Relaxed structures: I4/mcm Fe2B(101) on P63/mmc La(0001)

5 cells of Fe2B(101) on 7 of La(0001), with [10-1] along [1-100]; the film is strained by +3.3% and −1.7% in the plane and −0.9% along its normal. The learned potential PET-MAD placed the film on the substrate, for up to three pairs of terminations. DFT then relaxed up to 6 Å on each side of the interface, with the rest of the substrate held and the rest of the film rigid, and the same atoms of each slab alone.

The interface (35 B, 70 Fe and 28 La atoms), relaxed in r2SCAN+rVV10:
133
Lattice="0 6.4957 0 -13.1259 -3.2478 0 0 0 34.56" pbc="T T F"
La -13.122 -1.089 6.804
La -9.372 -1.089 6.804
La -5.621 -1.089 6.804
La -11.247 2.159 6.804
La -7.496 2.159 6.804
La -3.746 2.159 6.804
La -1.871 5.407 6.804
La -11.239 -0.012 9.572
La -7.489 -0.012 9.572
La -3.738 -0.012 9.572
La -13.114 3.236 9.572
La -9.364 3.236 9.572
La -5.613 3.236 9.572
La -1.863 3.236 9.572
La -9.287 -1.017 12.531
La -3.592 2.188 12.528
La -7.394 2.296 12.518
La -13.009 -1.063 12.637
La -5.461 -0.99 12.558
La -11.141 2.193 12.632
La -1.736 5.433 12.571
La -6.467 0.697 15.244
La -8.297 3.931 15.32
La -4.578 3.885 15.394
La -2.78 0.49 15.631
La -11.823 -2.854 15.727
La -9.734 0.519 15.73
La -0.718 3.674 15.702
Fe -10.789 -0.798 17.661
Fe -5.421 -0.745 17.672
Fe -8.055 2.48 17.671
Fe -2.793 2.562 17.705
Fe -0.244 5.776 17.714
B -9.729 3.864 17.938
Fe -7.998 -1.354 18.039
B -12.335 0.63 18.009
B -7.11 0.606 17.966
Fe -5.376 1.858 18.008
B -1.822 0.626 18.098
Fe -10.649 1.909 18.07
Fe -0.144 1.867 18.066
B -4.439 3.86 18.073
Fe -2.745 5.102 18.075
Fe -6.275 3.804 19.142
Fe -11.533 -2.685 19.189
Fe -8.915 0.57 19.156
Fe -3.645 0.574 19.165
Fe -1.008 3.81 19.187
B -9.723 -1.431 19.412
B -12.362 1.821 19.46
B -7.092 1.819 19.453
B -1.851 1.839 19.498
B -4.471 5.084 19.478
Fe -11.457 -0.102 19.796
Fe -6.219 -0.109 19.777
Fe -0.965 -0.106 19.847
Fe -8.844 3.145 19.769
Fe -3.598 3.134 19.828
Fe -8.006 -1.35 20.789
Fe -10.63 1.903 20.805
Fe -5.386 1.887 20.804
Fe -0.117 1.904 20.816
Fe -2.754 5.137 20.812
B -4.488 -0.057 21.092
B -9.73 -0.031 21.115
B -12.354 3.215 21.132
B -7.113 3.198 21.089
B -1.855 3.197 21.111
Fe -7.994 1.236 21.345
Fe -10.606 -2.004 21.351
Fe -2.752 1.232 21.369
Fe -5.379 4.48 21.354
Fe -0.111 4.486 21.368
Fe -11.478 -0.05 22.441
Fe -6.236 -0.046 22.435
Fe -0.981 -0.047 22.449
Fe -8.855 3.2 22.434
Fe -3.611 3.201 22.444
B -12.36 -2.007 22.706
B -9.735 1.241 22.706
B -4.484 1.241 22.706
B -7.11 4.489 22.706
B -1.859 4.489 22.706
Fe -8.858 -0.701 22.974
Fe -3.608 -0.701 22.974
Fe -11.483 2.546 22.974
Fe -6.233 2.546 22.974
Fe -0.982 2.546 22.974
Fe -10.612 -1.984 24.049
Fe -7.987 1.264 24.049
Fe -2.736 1.264 24.049
Fe -5.362 4.512 24.049
Fe -0.111 4.512 24.049
B -12.36 -0.679 24.316
B -7.11 -0.679 24.316
B -9.735 2.569 24.316
B -4.484 2.569 24.316
B -1.859 5.817 24.316
Fe -10.612 0.627 24.584
Fe -5.362 0.627 24.584
Fe -0.111 0.627 24.584
Fe -7.987 3.874 24.584
Fe -2.736 3.874 24.584
Fe -8.858 -0.656 25.659
Fe -3.608 -0.656 25.659
Fe -11.483 2.592 25.659
Fe -6.233 2.592 25.659
Fe -0.982 2.592 25.659
B -12.36 0.649 25.926
B -7.11 0.649 25.926
B -1.859 0.649 25.926
B -9.735 3.897 25.926
B -4.484 3.897 25.926
Fe -11.483 -1.293 26.194
Fe -6.233 -1.293 26.194
Fe -8.858 1.955 26.194
Fe -3.608 1.955 26.194
Fe -0.982 5.202 26.194
Fe -10.612 0.672 27.269
Fe -5.362 0.672 27.269
Fe -0.111 0.672 27.269
Fe -7.987 3.92 27.269
Fe -2.736 3.92 27.269
B -9.735 -1.271 27.536
B -12.36 1.977 27.536
B -7.11 1.977 27.536
B -1.859 1.977 27.536
B -4.484 5.225 27.536
Fe -7.987 0.035 27.803
Fe -2.736 0.035 27.803
Fe -10.612 3.283 27.803
Fe -5.362 3.283 27.803
Fe -0.111 3.283 27.803

The strained slab of I4/mcm Fe2B(101) alone (35 B and 70 Fe atoms), relaxed in r2SCAN+rVV10:
105
Lattice="0 6.4957 0 -13.1259 -3.2478 0 0 0 24" pbc="T T F"
Fe -10.676 -0.673 6.946
Fe -5.426 -0.673 6.946
Fe -8.051 2.575 6.946
Fe -2.801 2.575 6.946
Fe -0.175 5.823 6.946
B -12.367 0.669 7.313
B -7.116 0.669 7.313
B -1.866 0.669 7.313
B -9.741 3.917 7.313
B -4.491 3.917 7.313
Fe -8.045 -1.339 7.358
Fe -10.671 1.909 7.358
Fe -5.42 1.909 7.358
Fe -0.17 1.909 7.358
Fe -2.795 5.156 7.358
Fe -11.537 -2.643 8.447
Fe -8.911 0.605 8.447
Fe -3.661 0.605 8.447
Fe -6.286 3.853 8.447
Fe -1.036 3.853 8.447
B -9.734 -1.383 8.773
B -12.359 1.864 8.773
B -7.109 1.864 8.773
B -1.859 1.864 8.773
B -4.484 5.112 8.773
Fe -11.474 -0.08 9.073
Fe -6.224 -0.08 9.073
Fe -0.974 -0.08 9.073
Fe -8.849 3.167 9.073
Fe -3.599 3.168 9.073
Fe -8.005 -1.326 10.108
Fe -10.63 1.922 10.108
Fe -5.38 1.922 10.108
Fe -0.129 1.922 10.108
Fe -2.755 5.17 10.108
B -9.74 -0.025 10.383
B -4.49 -0.025 10.383
B -12.366 3.223 10.383
B -7.115 3.223 10.383
B -1.865 3.223 10.383
Fe -10.633 -1.985 10.652
Fe -8.008 1.263 10.652
Fe -2.758 1.263 10.652
Fe -5.383 4.511 10.652
Fe -0.133 4.511 10.652
Fe -11.49 -0.008 11.73
Fe -6.24 -0.008 11.73
Fe -0.989 -0.008 11.73
Fe -8.865 3.24 11.73
Fe -3.615 3.24 11.73
B -12.373 -1.967 12
B -9.748 1.281 12
B -4.498 1.281 12
B -7.123 4.529 12
B -1.872 4.529 12
Fe -8.871 -0.661 12.267
Fe -3.621 -0.661 12.267
Fe -11.496 2.586 12.267
Fe -6.246 2.586 12.267
Fe -0.996 2.586 12.267
Fe -10.625 -1.944 13.343
Fe -8 1.304 13.343
Fe -2.749 1.304 13.343
Fe -5.375 4.552 13.343
Fe -0.124 4.552 13.343
B -12.373 -0.639 13.61
B -7.123 -0.639 13.61
B -9.748 2.609 13.61
B -4.498 2.609 13.61
B -1.872 5.857 13.61
Fe -10.625 0.667 13.877
Fe -5.375 0.667 13.877
Fe -0.124 0.667 13.877
Fe -8 3.914 13.877
Fe -2.749 3.914 13.877
Fe -8.871 -0.616 14.953
Fe -3.621 -0.616 14.953
Fe -11.496 2.632 14.953
Fe -6.246 2.632 14.953
Fe -0.996 2.632 14.953
B -12.373 0.689 15.22
B -7.123 0.689 15.22
B -1.872 0.689 15.22
B -9.748 3.937 15.22
B -4.498 3.937 15.22
Fe -11.496 -1.253 15.487
Fe -6.246 -1.253 15.487
Fe -8.871 1.995 15.487
Fe -3.621 1.995 15.487
Fe -0.996 5.242 15.487
Fe -10.625 0.712 16.563
Fe -5.375 0.712 16.563
Fe -0.124 0.712 16.563
Fe -8 3.96 16.563
Fe -2.749 3.96 16.563
B -9.748 -1.231 16.83
B -12.373 2.017 16.83
B -7.123 2.017 16.83
B -1.872 2.017 16.83
B -4.498 5.265 16.83
Fe -8 0.075 17.097
Fe -2.749 0.075 17.097
Fe -10.625 3.323 17.097
Fe -5.375 3.323 17.097
Fe -0.124 3.323 17.097
